Relaxed structures from a DFT study of the reaction SiH2Cl2(g) → SiH2Cl* + Cl* (dissociative adsorption) at the two atoms of one dimer (bare Ge and bare Ge) on otherwise Cl-covered Ge(001)-2×1

They can include metastable forms and reference structures, such as a clean host or a free molecule. Learned potentials proposed many of the starting structures, and made any amorphous part.

A slab (Cl16Ge112H34Si), relaxed in r2SCAN+rVV10 with the first 64 atoms held:
163
Lattice="16.001 0 0 0 16.001 0 0 0 27.5" pbc="T T F"
H 2 0.829 6
H 6 0.829 6
H 10.001 0.829 6
H 14.001 0.829 6
H 2 3.171 6
H 6 3.171 6
H 10.001 3.171 6
H 14.001 3.171 6
H 2 4.829 6
H 6 4.829 6
H 10.001 4.829 6
H 14.001 4.829 6
H 2 7.171 6
H 6 7.171 6
H 10.001 7.171 6
H 14.001 7.171 6
H 2 8.83 6
H 6 8.83 6
H 10.001 8.83 6
H 14.001 8.83 6
H 2 11.172 6
H 6 11.172 6
H 10.001 11.172 6
H 14.001 11.172 6
H 2 12.83 6
H 6 12.83 6
H 10.001 12.83 6
H 14.001 12.83 6
H 2 15.172 6
H 6 15.172 6
H 10.001 15.172 6
H 14.001 15.172 6
Ge 2 2 7
Ge 6 2 7
Ge 10.001 2 7
Ge 14.001 2 7
Ge 2 6 7
Ge 6 6 7
Ge 10.001 6 7
Ge 14.001 6 7
Ge 2 10.001 7
Ge 6 10.001 7
Ge 10.001 10.001 7
Ge 14.001 10.001 7
Ge 2 14.001 7
Ge 6 14.001 7
Ge 10.001 14.001 7
Ge 14.001 14.001 7
Ge 0 2 8.414
Ge 4 2 8.414
Ge 8.001 2 8.414
Ge 12.001 2 8.414
Ge 0 6 8.414
Ge 4 6 8.414
Ge 8.001 6 8.414
Ge 12.001 6 8.414
Ge 0 10.001 8.414
Ge 4 10.001 8.414
Ge 8.001 10.001 8.414
Ge 12.001 10.001 8.414
Ge 0 14.001 8.414
Ge 4 14.001 8.414
Ge 8.001 14.001 8.414
Ge 12.001 14.001 8.414
Ge 4.03 0 9.824
Ge 7.977 0 9.825
Ge 12.028 0 9.824
Ge 15.973 0 9.822
Ge 4.027 4.001 9.824
Ge 7.976 4.001 9.825
Ge 12.027 3.999 9.824
Ge 15.965 4.002 9.826
Ge 4.024 8 9.819
Ge 7.976 8.001 9.817
Ge 12.034 8 9.82
Ge 15.969 8.001 9.82
Ge 4.027 12 9.823
Ge 7.977 12 9.825
Ge 12.029 12.002 9.822
Ge 15.966 11.999 9.826
Ge 10.002 8.001 11.148
Ge 2 0 11.159
Ge 10.003 0.003 11.169
Ge 1.997 3.999 11.156
Ge 10.001 4.001 11.167
Ge 1.996 8 11.155
Ge 1.998 12.001 11.157
Ge 10.005 12.003 11.163
Ge 6.004 0.001 11.312
Ge 14.001 0 11.31
Ge 6.003 4 11.311
Ge 13.992 4.01 11.32
Ge 6 8 11.295
Ge 14.004 8 11.313
Ge 6.003 12.001 11.309
Ge 13.993 11.989 11.32
Ge 1.999 2 12.535
Ge 10.005 2.003 12.548
Ge 1.994 6 12.53
Ge 10.029 6.011 12.533
Ge 1.996 10 12.531
Ge 10.037 9.995 12.528
Ge 1.999 14 12.535
Ge 10.006 14 12.544
Ge 6.005 2.002 12.771
Ge 13.997 2.001 12.764
Ge 6 6.01 12.759
Ge 13.96 6.01 12.782
Ge 5.999 9.99 12.756
Ge 13.96 9.99 12.783
Ge 6.002 14 12.768
Ge 13.997 13.999 12.763
Ge 0.086 2 14.077
Ge 3.911 1.999 14.077
Ge 8.091 2.007 14.094
Ge 11.918 2.012 14.094
Ge 0.073 5.998 14.063
Ge 3.908 6 14.073
Ge 8.096 6.003 14.066
Ge 11.886 6.154 14.13
Ge 11.888 9.837 14.136
Ge 0.074 10.001 14.063
Ge 3.909 9.999 14.075
Ge 8.102 9.989 14.05
Ge 0.086 14 14.077
Ge 3.911 14.001 14.078
Ge 8.09 13.997 14.086
Ge 11.916 13.99 14.092
Ge 9.033 7.999 15.138
Ge 0.738 -0.001 15.331
Ge 3.258 0 15.333
Ge 8.747 -0.001 15.34
Ge 11.27 0 15.342
Ge 0.735 4.005 15.326
Ge 3.256 4.001 15.328
Ge 8.783 4.015 15.32
Ge 11.305 4.066 15.291
Ge 0.723 7.999 15.315
Ge 3.245 7.999 15.323
Ge 11.303 11.934 15.285
Ge 0.734 11.994 15.326
Ge 3.256 11.999 15.328
Ge 8.779 11.982 15.3
Ge 11.518 7.99 15.827
Cl 11.984 4.079 17.345
Cl 15.957 8 17.332
Cl 8.004 11.925 17.336
Cl 11.976 11.947 17.349
Cl 0.001 -0.002 17.354
Cl 3.999 0 17.355
Cl 11.992 -0.001 17.37
Cl 0.004 4.004 17.352
Cl 4.001 4.008 17.35
Cl 8.046 4.097 17.352
Cl 3.989 7.995 17.353
Cl 7.722 8.075 17.359
Cl 0.002 11.995 17.351
Cl 3.997 11.992 17.353
Cl 8.011 15.993 17.365
H 10.05 9.683 17.967
Si 9.142 8.826 18.738
Cl 10.124 7.235 19.504
H 8.326 9.493 19.761

A slab (Cl16Ge112H34Si), relaxed in r2SCAN+rVV10 with the first 64 atoms held:
163
Lattice="16.001 0 0 0 16.001 0 0 0 27.5" pbc="T T F"
H 2 0.829 6
H 6 0.829 6
H 10.001 0.829 6
H 14.001 0.829 6
H 2 3.171 6
H 6 3.171 6
H 10.001 3.171 6
H 14.001 3.171 6
H 2 4.829 6
H 6 4.829 6
H 10.001 4.829 6
H 14.001 4.829 6
H 2 7.171 6
H 6 7.171 6
H 10.001 7.171 6
H 14.001 7.171 6
H 2 8.83 6
H 6 8.83 6
H 10.001 8.83 6
H 14.001 8.83 6
H 2 11.172 6
H 6 11.172 6
H 10.001 11.172 6
H 14.001 11.172 6
H 2 12.83 6
H 6 12.83 6
H 10.001 12.83 6
H 14.001 12.83 6
H 2 15.172 6
H 6 15.172 6
H 10.001 15.172 6
H 14.001 15.172 6
Ge 2 2 7
Ge 6 2 7
Ge 10.001 2 7
Ge 14.001 2 7
Ge 2 6 7
Ge 6 6 7
Ge 10.001 6 7
Ge 14.001 6 7
Ge 2 10.001 7
Ge 6 10.001 7
Ge 10.001 10.001 7
Ge 14.001 10.001 7
Ge 2 14.001 7
Ge 6 14.001 7
Ge 10.001 14.001 7
Ge 14.001 14.001 7
Ge 0 2 8.414
Ge 4 2 8.414
Ge 8.001 2 8.414
Ge 12.001 2 8.414
Ge 0 6 8.414
Ge 4 6 8.414
Ge 8.001 6 8.414
Ge 12.001 6 8.414
Ge 0 10.001 8.414
Ge 4 10.001 8.414
Ge 8.001 10.001 8.414
Ge 12.001 10.001 8.414
Ge 0 14.001 8.414
Ge 4 14.001 8.414
Ge 8.001 14.001 8.414
Ge 12.001 14.001 8.414
Ge 4.029 0 9.822
Ge 7.978 0 9.823
Ge 12.034 -0.001 9.82
Ge 15.976 0 9.822
Ge 4.027 4.001 9.823
Ge 7.978 4.001 9.825
Ge 12.027 4.002 9.826
Ge 15.963 4.002 9.827
Ge 4.023 8 9.82
Ge 7.976 8 9.817
Ge 12.031 8 9.824
Ge 15.966 8 9.82
Ge 4.027 12 9.823
Ge 7.978 12 9.824
Ge 12.027 11.999 9.825
Ge 15.963 11.999 9.826
Ge 2.002 0 11.16
Ge 1.996 3.998 11.155
Ge 10.002 4.004 11.17
Ge 1.994 8.001 11.152
Ge 9.998 7.998 11.154
Ge 1.996 12.003 11.155
Ge 10.001 11.996 11.169
Ge 10.009 15.999 11.157
Ge 6.003 -0.001 11.306
Ge 14.006 0.001 11.308
Ge 6.005 4 11.307
Ge 13.991 4.014 11.325
Ge 6.001 8.001 11.295
Ge 14.003 8 11.316
Ge 6.004 12.002 11.307
Ge 13.992 11.987 11.323
Ge 2.002 2.001 12.536
Ge 10.015 1.996 12.533
Ge 1.99 6.001 12.527
Ge 10.029 6.012 12.547
Ge 1.99 10.002 12.527
Ge 10.03 9.985 12.543
Ge 2.001 14 12.536
Ge 10.011 14.002 12.536
Ge 6.003 1.999 12.762
Ge 13.999 2.001 12.764
Ge 6.003 6.01 12.756
Ge 13.955 6.014 12.793
Ge 6.001 9.993 12.754
Ge 13.957 9.987 12.79
Ge 6.004 14.001 12.764
Ge 14 14.001 12.762
Ge 0.089 2.001 14.077
Ge 3.915 1.999 14.078
Ge 8.097 1.994 14.064
Ge 11.919 2.011 14.09
Ge 0.075 6.001 14.068
Ge 3.908 5.999 14.061
Ge 8.089 6.007 14.082
Ge 11.884 9.837 14.145
Ge 0.075 10 14.068
Ge 3.908 10.005 14.061
Ge 8.089 10 14.075
Ge 0.088 14 14.077
Ge 3.915 14.001 14.077
Ge 8.096 14.002 14.073
Ge 11.92 13.991 14.086
Ge 11.882 6.166 14.152
Ge 9.03 8.007 15.152
Ge 0.74 -0.001 15.331
Ge 3.261 0 15.333
Ge 8.747 0 15.331
Ge 11.27 0 15.338
Ge 0.738 4.005 15.328
Ge 3.26 4.004 15.324
Ge 8.784 3.993 15.292
Ge 11.304 4.063 15.29
Ge 0.736 8 15.321
Ge 3.259 8.002 15.305
Ge 11.309 11.939 15.283
Ge 0.738 11.995 15.328
Ge 3.26 11.998 15.327
Ge 8.789 12.002 15.3
Ge 11.508 8.006 15.861
H 8.029 8.045 16.806
Cl 4.013 4.032 17.347
Cl 8.012 3.958 17.318
Cl 4.066 8.014 17.318
Cl 15.989 8 17.344
Cl 11.977 11.944 17.339
Cl 4.012 11.978 17.347
Cl 8.055 11.968 17.332
Cl 7.997 15.997 17.349
Cl 0.005 0 17.354
Cl 3.998 0.002 17.355
Cl 11.993 -0.001 17.365
Cl 0.011 4.003 17.355
Cl 11.96 4.055 17.351
Cl 0.011 11.997 17.355
H 6.726 6.492 18.157
Si 7.724 7.563 18.247
Cl 9.497 6.925 18.968
Cl 7.025 9.163 19.248
